Relaxed surfaces of Gd3La13O23 (P3m1)

Miller indices refer to the conventional cell with roughly a = 7.8 Å, c = 12.2 Å. A slab's termination, or an adsorbate's site, needn't be the most stable one. Unless it was free, the lattice is the bulk crystal's, which may come from another functional.

A (01-11) slab (6 Gd, 26 La and 46 O atoms, net moment 14 μB), relaxed in r2SCAN with the first 33 atoms held:
78
Lattice="7.801 0 0 -3.9005 13.9117 0 0 0 26.4971" pbc="T T F"
O 0 5.51 10.907
La 3.9 13.733 11.436
La 1.947 6.689 11.542
La 5.854 6.689 11.542
La 0 13.789 11.459
O 2.083 1.705 11.642
O 5.718 1.705 11.642
O 0 8.51 11.75
O 3.9 8.532 11.807
Gd 3.9 3.535 11.998
La -1.95 10.462 12.021
La 1.95 10.462 12.021
La 0 3.445 12.052
O 0 11.544 12.708
O 3.9 11.59 12.683
O 2.006 4.541 12.772
O 5.795 4.541 12.772
O 0 0.43 13.725
O 3.9 0.309 13.803
O -1.922 7.177 13.869
O 1.922 7.177 13.869
La 1.989 1.498 14.451
La 5.812 1.498 14.451
La 3.9 8.332 14.497
La 0 8.402 14.456
O 3.9 3.211 14.759
O 0 3.437 14.795
O -2.001 10.199 14.779
O 2.001 10.199 14.779
Gd 1.939 5.18 14.958
Gd 5.862 5.18 14.958
La 0 12.106 14.974
La 3.9 12.116 14.966
O 3.9 10.859 7.893
O 0 10.979 7.979
O 2.016 3.806 8.142
O 5.785 3.806 8.142
La 3.9 5.069 8.496
La -1.989 11.978 8.517
La 1.989 11.978 8.517
La 0 5.013 8.648
O 0 0.24 8.964
La 3.9 8.771 9.012
O 3.9 0.572 9.065
O -1.787 7.027 9.08
O 1.787 7.027 9.08
La 0 8.773 9.104
Gd 1.919 1.886 9.21
Gd 5.882 1.886 9.21
O -1.992 9.925 9.735
O 1.992 9.925 9.735
O 0 2.919 9.829
O 3.9 5.453 10.809
O -1.953 12.568 10.762
O 1.953 12.568 10.762
O 3.9 6.156 15.639
O -1.957 13.282 15.642
O 1.957 13.282 15.642
O 1.968 1.969 16.711
O 5.833 1.969 16.711
O 0 8.834 16.702
O 3.9 8.823 16.753
La 3.9 3.065 17.301
La 0 3.158 17.343
O 1.758 4.899 17.359
O 6.043 4.899 17.359
La -1.942 9.968 17.409
La 1.942 9.968 17.409
O 0 11.701 17.509
O 3.9 11.711 17.504
Gd 0 6.828 17.787
La 3.9 6.793 17.906
La -1.961 13.81 17.92
La 1.961 13.81 17.92
O 0 0.981 18.516
O 3.9 1.037 18.504
O -1.905 7.865 18.473
O 1.905 7.865 18.473

A (11-20) slab (9 Gd, 39 La and 69 O atoms, net moment 23 μB), relaxed in r2SCAN with the first 58 atoms held:
117
Lattice="12.1565 0 0 -0.0037 13.5127 0 0 0 27.4012" pbc="T T F"
Gd 1.544 1.127 11.742
O 3.819 1.139 11.721
La 7.586 1.124 11.748
La 4.519 5.627 11.75
O 8.248 5.628 11.748
O 2.044 5.662 11.689
La 10.727 5.653 11.705
La 7.584 7.88 11.747
O 10.001 7.878 11.741
O 6.009 10.162 11.696
La 4.518 12.382 11.746
O 8.247 12.383 11.746
O 10.003 1.122 11.751
O 6.014 3.405 11.799
Gd 1.54 7.889 11.754
O 3.814 7.895 11.779
O 2.043 12.417 11.804
La 10.724 12.407 11.786
O 0.096 10.063 11.867
O 12.075 -0.001 13.695
O 2.047 2.185 13.698
La 10.728 2.206 13.698
La 4.522 2.253 13.7
O 8.25 2.252 13.698
La 1.439 4.503 13.695
O 3.8 4.502 13.698
La 7.599 4.503 13.697
O 10.147 4.504 13.694
O 6.014 6.695 13.699
O 0.117 6.909 13.695
La 4.6 9.005 13.699
O 8.196 9.006 13.698
La 10.765 9.007 13.697
Gd 1.54 11.248 13.694
O 3.814 11.224 13.701
La 7.584 11.258 13.698
O 10.001 11.265 13.698
O 6.001 13.51 13.699
O 0.117 10.057 15.513
La 7.588 1.123 15.648
O 10.005 1.12 15.643
O 6.013 3.405 15.597
La 4.522 5.624 15.647
O 8.25 5.626 15.647
Gd 1.544 7.883 15.643
O 3.819 7.895 15.623
La 7.586 7.879 15.649
O 2.044 12.417 15.59
O 8.248 12.384 15.649
La 10.727 12.408 15.606
Gd 1.544 1.132 15.656
O 3.818 1.138 15.68
La 10.728 5.65 15.687
O 2.047 5.66 15.705
O 10.003 7.877 15.652
O 6.014 10.16 15.7
La 4.519 12.382 15.651
O 0.1 3.306 15.768
O 8.313 5.66 7.843
O 2.138 5.606 7.865
O 3.732 7.812 7.889
O 10.058 7.822 7.946
La 4.379 5.647 7.984
La 10.626 5.551 7.963
Gd 1.58 7.69 8.046
La 7.726 7.938 7.953
O 12.081 3.601 8.442
O 6.355 9.821 8.392
La 4.516 9.175 9.647
La 10.968 2.152 9.723
O 7.446 2.279 9.668
Gd 1.467 4.579 9.721
La 7.591 4.562 9.747
O 0.015 6.505 9.723
O 6.002 6.668 9.707
La 5.144 2.022 9.817
O 3.835 4.256 9.752
O 1.724 9 9.756
La 10.703 9.059 9.802
O 3.572 11.281 9.806
La 7.579 11.28 9.785
O 10.066 11.251 9.796
O 9.914 4.397 9.886
O 8.369 8.972 9.882
La 1.398 11.413 9.902
O 0.24 0.268 10.134
O 6.003 13.408 10.228
O 0.268 3.152 11.436
O 6.017 13.397 17.131
O 0.148 0.211 17.179
La 4.995 2.011 17.513
O 9.852 4.378 17.526
O 8.365 8.993 17.502
La 1.373 11.426 17.474
La 11.029 2.196 17.6
La 7.539 4.557 17.611
La 10.705 9.047 17.579
O 10.086 11.234 17.611
O 3.556 11.29 17.595
La 7.587 11.292 17.604
O 4.117 4.355 17.735
Gd 1.576 4.486 17.695
O 0.014 6.479 17.716
O 6.022 6.784 17.711
O 1.648 9.016 17.669
La 4.522 9.212 17.733
O 7.265 2.323 17.829
O 12.079 3.673 18.939
O 6.348 9.853 19.014
Gd 1.544 7.593 19.297
La 10.577 5.521 19.415
O 10.021 7.787 19.419
La 7.708 7.956 19.419
O 2.285 5.557 19.502
La 4.51 5.802 19.454
O 3.724 7.842 19.491
O 8.16 5.631 19.595

A (01-11) slab (6 Gd, 26 La and 46 O atoms, net moment 15.7 μB), relaxed in r2SCAN with the first 35 atoms held:
78
Lattice="7.801 0 0 -3.9005 13.9117 0 0 0 26.339" pbc="T T F"
O 1.979 3.891 10.846
O 5.822 3.891 10.846
O 3.9 10.935 10.779
La 3.9 5.116 11.432
La -1.989 12.124 11.427
La 1.989 12.124 11.427
La 0 5.046 11.473
O 3.9 13.837 11.735
O 3.9 0.151 11.771
O -1.899 6.913 11.756
O 1.899 6.913 11.756
Gd 1.961 1.894 11.935
Gd 5.84 1.894 11.935
La 0 8.83 11.942
La 3.9 8.82 11.95
O 0 2.849 12.614
O -1.948 9.947 12.611
O 1.948 9.947 12.611
O -1.956 12.574 13.725
O 1.956 12.574 13.725
O 0 5.51 13.788
O 3.9 5.512 13.753
La 3.9 13.733 14.317
La 0 13.789 14.34
La 1.947 6.689 14.423
La 5.854 6.689 14.423
O 2.083 1.705 14.523
O 5.718 1.705 14.523
O 0 8.51 14.631
O 3.9 8.532 14.688
La 0 3.445 14.933
Gd 3.9 3.535 14.879
La -1.95 10.462 14.902
La 1.95 10.462 14.902
O 3.9 11.59 15.564
O -1.949 9.256 7.872
O 1.949 9.256 7.872
O 0 2.195 7.97
O 3.9 2.232 7.972
La 0 10.333 8.443
La 1.927 3.367 8.55
La 5.874 3.367 8.55
La 3.9 10.487 8.496
O 0 5.351 8.928
O 3.9 5.432 8.888
O -2.173 12.474 8.884
O 2.173 12.474 8.884
La -1.969 7.186 8.982
La 1.969 7.186 8.982
La 3.9 0.245 9.111
Gd 0 0.257 9.145
O 0 8.285 9.664
O 3.9 8.298 9.696
O 1.928 1.305 9.8
O 5.873 1.305 9.8
O 0 10.992 10.661
O 2.013 4.59 15.58
O 5.788 4.59 15.58
O 0 11.569 15.656
O 0 0.349 16.613
O 3.9 0.343 16.704
O -1.821 7.099 16.775
O 1.821 7.099 16.775
La 0 8.467 17.247
O 3.9 3.323 17.3
La 3.9 8.263 17.333
La 1.937 1.432 17.387
La 5.864 1.432 17.387
O 0 3.181 17.37
O -2.009 9.987 17.43
O 2.009 9.987 17.43
Gd 2.114 5.013 17.718
Gd 5.687 5.013 17.718
La 3.9 12.12 17.823
La 0 12.202 17.88
O 3.9 6.13 18.316
O -1.977 13.244 18.442
O 1.977 13.244 18.442

A (01-11) slab (6 Gd, 26 La and 46 O atoms, net moment 14.4 μB), relaxed in r2SCAN with the first 35 atoms held:
78
Lattice="7.801 0 0 -3.9005 13.9117 0 0 0 26.339" pbc="T T F"
O 1.979 3.891 10.846
O 5.822 3.891 10.846
O 3.9 10.935 10.779
La 3.9 5.116 11.432
La -1.989 12.124 11.427
La 1.989 12.124 11.427
La 0 5.046 11.473
O 3.9 13.837 11.735
O 3.9 0.151 11.771
O -1.899 6.913 11.756
O 1.899 6.913 11.756
Gd 1.961 1.894 11.935
Gd 5.84 1.894 11.935
La 0 8.83 11.942
La 3.9 8.82 11.95
O 0 2.849 12.614
O -1.948 9.947 12.611
O 1.948 9.947 12.611
O -1.956 12.574 13.725
O 1.956 12.574 13.725
O 0 5.51 13.788
O 3.9 5.512 13.753
La 3.9 13.733 14.317
La 0 13.789 14.34
La 1.947 6.689 14.423
La 5.854 6.689 14.423
O 2.083 1.705 14.523
O 5.718 1.705 14.523
O 0 8.51 14.631
O 3.9 8.532 14.688
La 0 3.445 14.933
Gd 3.9 3.535 14.879
La -1.95 10.462 14.902
La 1.95 10.462 14.902
O 3.9 11.59 15.564
O -1.949 9.259 7.874
O 1.949 9.259 7.874
O 0 2.193 7.973
O 3.9 2.235 7.977
La 0 10.335 8.442
La 1.925 3.369 8.548
La 5.876 3.369 8.548
La 3.9 10.49 8.496
O 0 5.343 8.94
O 3.9 5.432 8.9
O -2.173 12.476 8.884
O 2.173 12.476 8.884
La -1.97 7.189 8.977
La 1.97 7.189 8.977
La 3.9 0.245 9.108
Gd 0 0.256 9.146
O 0 8.284 9.661
O 3.9 8.296 9.694
O 1.928 1.306 9.804
O 5.872 1.306 9.804
O 0 10.994 10.659
O 2.014 4.569 15.602
O 5.787 4.569 15.602
O 0 11.595 15.652
O 0 0.356 16.59
O 3.9 0.345 16.679
O -1.833 7.102 16.776
O 1.833 7.102 16.776
La 1.948 1.442 17.324
La 5.853 1.442 17.324
La 0 8.493 17.317
O 0 3.158 17.43
O 3.9 3.241 17.428
La 3.9 8.276 17.374
O -1.993 10.006 17.392
O 1.993 10.006 17.392
Gd 2.079 5.082 17.725
Gd 5.722 5.082 17.725
La 3.9 12.131 17.822
La 0 12.198 17.875
O 3.9 6.12 18.333
O -1.974 13.282 18.427
O 1.974 13.282 18.427

A (0001) slab (3 Gd, 13 La and 23 O atoms, net moment 7 μB), relaxed in r2SCAN with the first 15 atoms held:
39
Lattice="7.801 0 0 3.9005 6.7577 0 0 0 26.0433" pbc="T T F"
La 3.9 2.248 11.412
Gd 7.801 2.25 11.518
Gd 5.862 5.621 11.515
Gd 9.74 5.621 11.515
O 1.894 1.085 12.02
O 5.907 1.085 12.02
O 3.9 4.564 12.019
O 3.9 2.244 13.773
O 7.801 2.273 13.793
O 5.879 5.602 13.79
O 9.723 5.602 13.79
La 1.954 1.116 14.495
La 5.847 1.116 14.495
La 3.9 4.492 14.493
La 7.801 4.494 14.575
O 7.801 2.205 7.86
O 5.816 5.643 7.857
O 9.785 5.643 7.857
O 3.9 2.249 8.286
La 1.879 1.075 8.568
La 5.922 1.075 8.568
La 7.801 4.497 8.581
La 3.9 4.584 8.569
O 3.9 6.753 9.923
O 7.801 6.51 10.141
O 6.068 3.5 10.161
O 9.534 3.5 10.161
O 3.9 0.068 16.005
O 2.017 3.328 16.007
O 5.784 3.328 16.007
O 3.9 6.746 15.991
La 3.9 2.242 17.55
La 7.801 2.237 17.565
La 5.846 5.623 17.565
La 9.756 5.623 17.565
O 1.933 1.105 18.194
O 5.868 1.105 18.194
O 3.9 4.515 18.195
O 7.801 4.495 18.183

A (01-12) slab (9 Gd, 39 La and 69 O atoms, net moment 23 μB), relaxed in r2SCAN with the first 50 atoms held:
117
Lattice="7.801 0 0 0 18.1831 0 0 0 29.229" pbc="T T F"
O 3.9 12.219 12.246
O 0 2.993 12.294
O 0 12.183 12.284
O 3.9 15.159 12.338
O 3.9 0.168 12.373
O 0 9.002 12.364
O 3.9 9.041 12.41
O 0 18.125 12.413
O 0 5.891 12.541
O 3.9 5.882 12.507
O 0 15.07 12.451
La 1.912 16.405 12.678
La 5.889 16.405 12.678
La 1.947 7.212 12.758
La 5.854 7.212 12.758
Gd 3.9 4.378 14.214
La 0 13.45 14.245
La 3.9 13.457 14.234
La 0 4.31 14.294
O 2.083 2.531 14.471
O 5.718 2.531 14.471
O 1.952 14.731 14.504
O 5.849 14.731 14.504
O 2.006 5.58 14.619
O 5.795 5.58 14.619
O 2.001 11.583 14.681
O 5.8 11.583 14.681
O 1.945 17.576 14.705
O 5.856 17.576 14.705
O 1.922 8.429 14.801
O 5.879 8.429 14.801
La 0 0.682 14.888
La 3.9 0.743 14.892
La 3.9 9.725 15.02
La 0 9.779 14.958
Gd 1.939 6.895 16.48
Gd 5.862 6.895 16.48
La 1.95 15.962 16.504
La 5.851 15.962 16.504
O 3.9 8.018 16.812
O 0 17.244 16.764
O 3.9 17.209 16.802
O 0 2.001 16.856
O 3.9 4.967 16.931
O 0 5.193 16.891
O 3.9 14.028 16.881
O 0 14.066 16.928
O 3.9 1.912 16.969
O 0 10.907 17.025
O 3.9 10.916 17.059
O 3.9 9.699 7.943
O 0 10.053 7.993
O 0 0.66 8.065
O 3.9 0.672 8.114
O 3.9 12.641 8.136
O 3.9 3.618 8.209
La 2.105 11.142 8.167
La 5.696 11.142 8.167
La 1.938 2.161 8.297
La 5.863 2.161 8.297
O 0 3.567 8.401
La 0 8.418 9.714
La 3.9 8.327 9.789
La 3.9 17.547 9.809
Gd 0 17.609 9.793
O 1.995 9.693 10.032
O 5.806 9.693 10.032
La 3.9 4.813 10.089
O 1.86 12.553 10.097
O 5.941 12.553 10.097
O 1.9 0.608 10.208
O 5.901 0.608 10.208
O 1.905 6.781 10.217
O 5.896 6.781 10.217
La 3.9 13.806 10.211
O 1.737 15.814 10.159
O 6.064 15.814 10.159
La 0 4.662 10.381
La 0 14.041 10.429
O 2.082 3.436 10.471
O 5.719 3.436 10.471
La 1.949 10.97 11.937
La 5.852 10.97 11.937
Gd 1.937 1.877 11.994
Gd 5.864 1.877 11.994
La 1.973 3.215 17.16
La 5.828 3.215 17.16
La 1.952 12.235 17.208
La 5.849 12.235 17.208
Gd 0 9.312 18.722
La 0 0.208 18.768
La 3.9 0.297 18.756
O 1.664 7.506 18.765
O 6.137 7.506 18.765
La 3.9 9.419 18.903
O 1.835 10.608 19.046
O 5.966 10.608 19.046
O 1.909 16.417 18.997
O 5.892 16.417 18.997
O 1.932 1.592 19.093
O 5.869 1.592 19.093
O 1.971 4.48 19.137
O 5.83 4.48 19.137
La 3.9 5.705 19.291
O 2.084 13.444 19.289
O 5.717 13.444 19.289
La 3.9 14.907 19.34
La 0 5.79 19.37
La 0 14.649 19.539
Gd 1.982 11.848 20.851
Gd 5.819 11.848 20.851
La 1.949 3.023 21.006
La 5.852 3.023 21.006
O 3.9 10.728 20.952
O 3.9 4.269 21.132
O 0 12.925 21.11
O 0 4.187 21.19
